Relaxed surfaces of Mg3BN3 (P63/mmc)

Miller indices refer to the conventional cell with roughly a = 3.5 Å, c = 16.0 Å. A slab's termination, or an adsorbate's site, needn't be the most stable one. Unless it was free, the lattice is the bulk crystal's, which may come from another functional.

A (10-10) slab (8 B, 24 Mg and 24 N atoms), relaxed in r2SCAN:
56
Lattice="3.5349 0 0 0 16.0056 0 0 0 25.5447" pbc="T T F"
Mg 0 10.034 7.235
N 0 12.004 7.209
Mg 0 13.974 7.235
N 1.767 9.225 7.998
N 1.767 14.783 7.998
B 1.767 0.134 8.148
B 1.767 7.869 8.148
Mg 1.767 12.004 8.128
N 1.767 1.437 8.381
Mg 1.767 4.001 8.446
N 1.767 6.566 8.381
Mg 0 1.933 9.3
N 0 4.001 9.288
Mg 0 6.07 9.3
Mg 1.767 9.935 10.108
Mg 1.767 14.073 10.108
N 1.767 12.004 10.156
N 0 9.322 11.121
N 0 14.687 11.121
B 0 0.017 11.246
B 0 7.986 11.246
Mg 0 12.004 11.153
Mg 0 4.001 11.349
N 0 1.348 11.373
N 0 6.654 11.373
N 1.767 4.001 12.346
Mg 1.767 1.956 12.37
Mg 1.767 6.047 12.37
Mg 0 9.959 13.175
N 0 12.004 13.198
Mg 0 14.049 13.175
N 1.767 9.351 14.172
Mg 1.767 12.004 14.195
N 1.767 14.657 14.172
B 1.767 8.02 14.299
B 1.767 15.989 14.299
N 1.767 1.319 14.424
Mg 1.767 4.001 14.391
N 1.767 6.684 14.424
Mg 0 1.932 15.437
N 0 4.001 15.389
Mg 0 6.071 15.437
Mg 1.767 9.936 16.245
Mg 1.767 14.072 16.245
N 1.767 12.004 16.257
Mg 0 12.004 17.099
N 0 9.44 17.164
N 0 14.569 17.164
Mg 0 4.001 17.417
B 0 8.137 17.397
B 0 15.872 17.397
N 0 1.223 17.547
N 0 6.78 17.547
Mg 1.767 2.031 18.309
N 1.767 4.001 18.336
Mg 1.767 5.971 18.309

A (11-20) slab (12 B, 36 Mg and 36 N atoms), relaxed in r2SCAN:
84
Lattice="6.1226 0 0 0 16.0056 0 0 0 23.1572" pbc="T T F"
Mg 4.964 2.053 7.198
N 5.103 4.001 7.168
Mg 3.131 4.333 7.23
N 3.182 6.447 7.207
B 3.035 7.783 7.168
Mg 1.163 10.055 7.198
N 1.024 12.004 7.168
Mg 2.996 12.336 7.23
N 2.945 14.449 7.207
B 3.092 15.786 7.168
N 3.224 1.099 7.264
Mg 5.176 5.961 7.29
N 2.903 9.102 7.264
Mg 0.951 13.963 7.29
Mg 2.18 1.94 8.833
Mg 3.947 9.943 8.833
B 6.121 0.141 8.869
N 0.055 1.476 8.87
Mg 0.052 3.803 8.91
N 2.065 4.005 8.888
Mg 2.023 6.078 8.937
N 0.061 6.805 8.886
B 0.006 8.144 8.869
N 6.072 9.479 8.87
Mg 6.075 11.806 8.91
N 4.062 12.007 8.888
Mg 4.103 14.081 8.937
N 6.066 14.808 8.886
Mg 5.19 6.043 10.643
Mg 0.937 14.046 10.643
N 3.09 1.262 10.678
Mg 5.075 1.963 10.688
N 5.136 4.004 10.67
Mg 3.092 4.124 10.667
N 3.102 6.587 10.705
B 3.071 7.927 10.689
N 3.037 9.265 10.678
Mg 1.052 9.966 10.688
N 0.991 12.007 10.67
Mg 3.035 12.127 10.667
N 3.025 14.59 10.705
B 3.056 15.93 10.689
B 6.118 0.066 12.418
N 0.029 1.406 12.427
Mg 2.083 1.964 12.379
Mg 0.028 3.912 12.443
N 2.073 4.004 12.436
N 0.043 6.73 12.398
B 0.009 8.069 12.418
N 6.098 9.408 12.427
Mg 4.044 9.967 12.379
Mg 6.099 11.915 12.443
N 4.054 12.007 12.436
N 6.084 14.733 12.398
Mg 2.057 6.044 12.502
Mg 4.07 14.047 12.502
Mg 5.106 6.077 14.118
Mg 1.021 14.079 14.118
B 3.056 0.13 14.236
N 3.117 1.466 14.236
Mg 3.11 3.82 14.195
N 5.124 4.004 14.218
N 3.128 6.794 14.218
B 3.071 8.133 14.236
N 3.01 9.468 14.236
Mg 3.017 11.823 14.195
N 1.003 12.006 14.218
N 2.999 14.797 14.218
Mg 5.22 1.942 14.32
Mg 0.907 9.945 14.32
Mg 2.128 5.962 15.826
Mg 3.999 13.965 15.826
N 0.163 1.095 15.854
Mg 1.899 2.055 15.899
N 2.042 4.002 15.938
Mg 0.073 4.349 15.867
N 0.131 6.445 15.875
B 6.099 7.778 15.932
N 5.963 9.098 15.854
Mg 4.228 10.057 15.899
N 4.085 12.005 15.938
Mg 6.054 12.352 15.867
N 5.996 14.448 15.875
B 0.028 15.781 15.932

A (21-30) slab (18 B, 54 Mg and 54 N atoms), relaxed in r2SCAN:
126
Lattice="9.3524 0 0 0 16.0056 0 0 0 24.3478" pbc="T T F"
N 0.708 12.004 7.141
Mg 0.711 10.021 7.222
Mg 0.711 13.988 7.222
B 2.718 0.013 7.548
B 2.718 7.99 7.548
N 2.846 1.348 7.65
Mg 2.8 4.001 7.65
N 2.846 6.655 7.65
N 2.568 9.326 7.573
Mg 2.63 12.004 7.592
N 2.568 14.682 7.573
N 4.745 4.001 8.011
Mg 4.676 2.039 8.083
Mg 4.676 5.964 8.083
Mg 6.699 10.055 8.442
N 6.675 12.004 8.412
Mg 6.699 13.954 8.442
N 8.602 9.248 8.529
N 8.602 14.761 8.529
Mg 8.679 12.004 8.614
B 8.667 0.112 8.662
B 8.667 7.891 8.662
N 8.753 1.417 8.872
Mg 8.753 4.001 8.923
N 8.753 6.585 8.872
Mg 1.407 1.911 9.04
N 1.376 4.001 9.018
Mg 1.407 6.092 9.04
Mg 3.304 9.928 9.411
N 3.339 12.004 9.442
Mg 3.304 14.08 9.411
N 5.318 9.333 9.828
N 5.318 14.676 9.828
B 5.368 0.008 9.865
N 5.422 1.344 9.912
Mg 5.406 4.001 9.94
N 5.422 6.659 9.912
B 5.368 7.995 9.865
Mg 5.297 12.004 9.892
Mg 7.404 1.95 10.338
N 7.379 4.001 10.345
Mg 7.404 6.053 10.338
Mg 9.33 9.935 10.517
N 9.343 12.004 10.542
Mg 9.33 14.073 10.517
B 2.011 0.012 11.007
N 2.056 1.351 11.043
Mg 2.045 4.001 10.99
N 2.056 6.652 11.043
B 2.011 7.99 11.007
N 1.967 9.331 10.981
Mg 1.982 12.004 10.968
N 1.967 14.678 10.981
N 4.037 4.001 11.444
Mg 4.043 1.957 11.451
Mg 4.043 6.046 11.451
Mg 5.974 9.961 11.793
N 5.973 12.004 11.818
Mg 5.974 14.047 11.793
N 7.991 9.337 12.059
Mg 7.997 12.004 12.068
N 7.991 14.671 12.059
B 8.016 0 12.174
B 8.016 8.003 12.174
N 8.042 1.335 12.289
Mg 8.035 4.001 12.28
N 8.042 6.668 12.289
N 0.707 4.001 12.53
Mg 0.706 1.959 12.555
Mg 0.706 6.044 12.555
Mg 2.637 9.96 12.897
N 2.644 12.004 12.904
Mg 2.637 14.048 12.897
B 4.669 8.015 13.341
N 4.624 9.353 13.305
N 4.624 14.655 13.305
B 4.669 15.993 13.341
N 4.713 1.328 13.367
Mg 4.698 4.001 13.379
N 4.713 6.675 13.367
Mg 4.635 12.004 13.357
Mg 6.702 1.932 13.831
N 6.689 4.001 13.805
Mg 6.702 6.071 13.831
Mg 8.629 9.953 14.01
N 8.654 12.004 14.002
Mg 8.629 14.056 14.01
N 1.258 9.346 14.436
Mg 1.275 12.004 14.407
N 1.258 14.662 14.436
N 1.363 1.33 14.52
Mg 1.383 4.001 14.456
N 1.363 6.673 14.52
B 1.312 8.011 14.483
B 1.312 15.998 14.483
Mg 3.376 1.925 14.937
N 3.342 4.001 14.906
Mg 3.376 6.078 14.937
Mg 5.273 9.914 15.307
N 5.304 12.004 15.33
Mg 5.273 14.094 15.307
Mg 7.279 12.004 15.425
N 7.28 9.42 15.476
N 7.28 14.588 15.476
Mg 7.353 4.001 15.734
B 7.366 8.114 15.686
B 7.366 15.894 15.686
N 7.431 1.245 15.819
N 7.431 6.758 15.819
Mg 9.334 2.052 15.906
N 0.005 4.001 15.936
Mg 9.334 5.951 15.906
Mg 2.005 10.042 16.265
N 1.935 12.004 16.336
Mg 2.005 13.967 16.265
N 3.835 9.351 16.698
Mg 3.88 12.004 16.698
N 3.835 14.658 16.698
N 4.112 1.324 16.775
Mg 4.05 4.001 16.756
N 4.112 6.679 16.775
B 3.962 8.015 16.8
B 3.962 15.993 16.8
Mg 5.97 2.018 17.126
Mg 5.97 5.985 17.126
N 5.973 4.001 17.207

A (20-21) slab (14 B, 42 Mg and 42 N atoms), relaxed in r2SCAN with the first 35 atoms held:
98
Lattice="3.5349 0 0 1.7674 32.1572 0 0 0 25.1804" pbc="T T F"
Mg 1.767 13.493 10.595
Mg 3.535 3.4 10.655
N 3.535 6.05 10.909
B 3.535 7.384 11.036
N 3.535 8.717 11.164
Mg 3.535 11.367 11.417
Mg 1.767 1.274 11.477
N 1.767 3.303 11.671
N 3.535 14.017 11.671
Mg 1.767 25.368 11.731
B 3.535 15.35 11.798
Mg 1.767 5.332 11.865
N 3.535 16.683 11.926
N 1.767 27.397 11.925
Mg 1.767 29.426 12.119
Mg 3.535 19.333 12.179
N 3.535 21.983 12.432
B 3.535 23.316 12.56
N 3.535 24.65 12.687
Mg 3.535 27.3 12.941
Mg 1.767 17.207 13.001
N 1.767 19.236 13.195
N 3.535 29.95 13.194
Mg 3.535 9.144 13.255
B 3.535 31.283 13.322
N 1.767 0.459 13.449
N 3.535 11.173 13.449
Mg 1.767 21.265 13.389
Mg 3.535 13.201 13.643
Mg 1.767 3.109 13.703
N 1.767 5.759 13.956
B 1.767 7.092 14.084
N 1.767 8.425 14.211
Mg 3.535 0.983 14.525
Mg 1.767 11.075 14.465
Mg 3.535 9.776 7.334
N 3.535 11.717 7.461
Mg 3.535 13.679 7.639
Mg 1.767 4.032 7.732
N 1.767 6.157 7.924
B 1.767 7.49 7.903
N 1.767 8.835 7.99
Mg 3.535 1.589 8.388
Mg 1.767 11.725 8.396
N 3.535 3.616 8.549
N 1.767 14.318 8.506
B 1.767 15.671 8.73
Mg 3.535 5.718 8.89
Mg 3.535 25.689 8.852
N 1.767 16.958 9.007
N 3.535 27.649 8.985
Mg 3.535 29.6 9.111
Mg 1.767 19.756 9.303
N 1.767 22.132 9.462
B 1.767 23.456 9.463
N 1.767 24.818 9.542
Mg 3.535 17.464 9.927
Mg 1.767 27.592 9.911
N 1.767 30.286 10.045
N 3.535 19.543 10.119
Mg 1.767 9.424 10.192
B 1.767 31.619 10.19
N 3.535 0.795 10.352
N 1.767 11.443 10.403
Mg 3.535 21.6 10.375
N 3.535 3.016 14.674
N 1.767 13.829 14.685
Mg 3.535 25.037 14.753
Mg 3.535 5.063 14.943
B 1.767 15.169 14.873
N 1.767 16.504 15.007
N 3.535 27.084 14.973
Mg 1.767 18.772 15.195
Mg 3.535 29.122 15.213
N 1.767 21.885 15.51
B 1.767 23.234 15.642
N 1.767 24.563 15.671
Mg 1.767 26.858 15.812
N 3.535 18.979 16.1
Mg 3.535 20.938 16.136
N 1.767 29.587 16.115
Mg 1.767 8.824 16.349
Mg 3.535 16.931 16.344
B 1.767 30.884 16.35
N 3.535 0.08 16.525
N 1.767 10.862 16.479
Mg 1.767 12.974 16.649
Mg 3.535 2.849 16.715
N 3.535 5.405 17.102
B 3.535 6.777 17.131
N 3.535 8.086 17.084
Mg 1.767 0.758 17.385
Mg 3.535 11.009 17.376
N 1.767 2.692 17.628
N 3.535 13.039 17.736
Mg 1.767 4.637 17.849
B 3.535 14.37 17.908
N 3.535 15.689 17.868
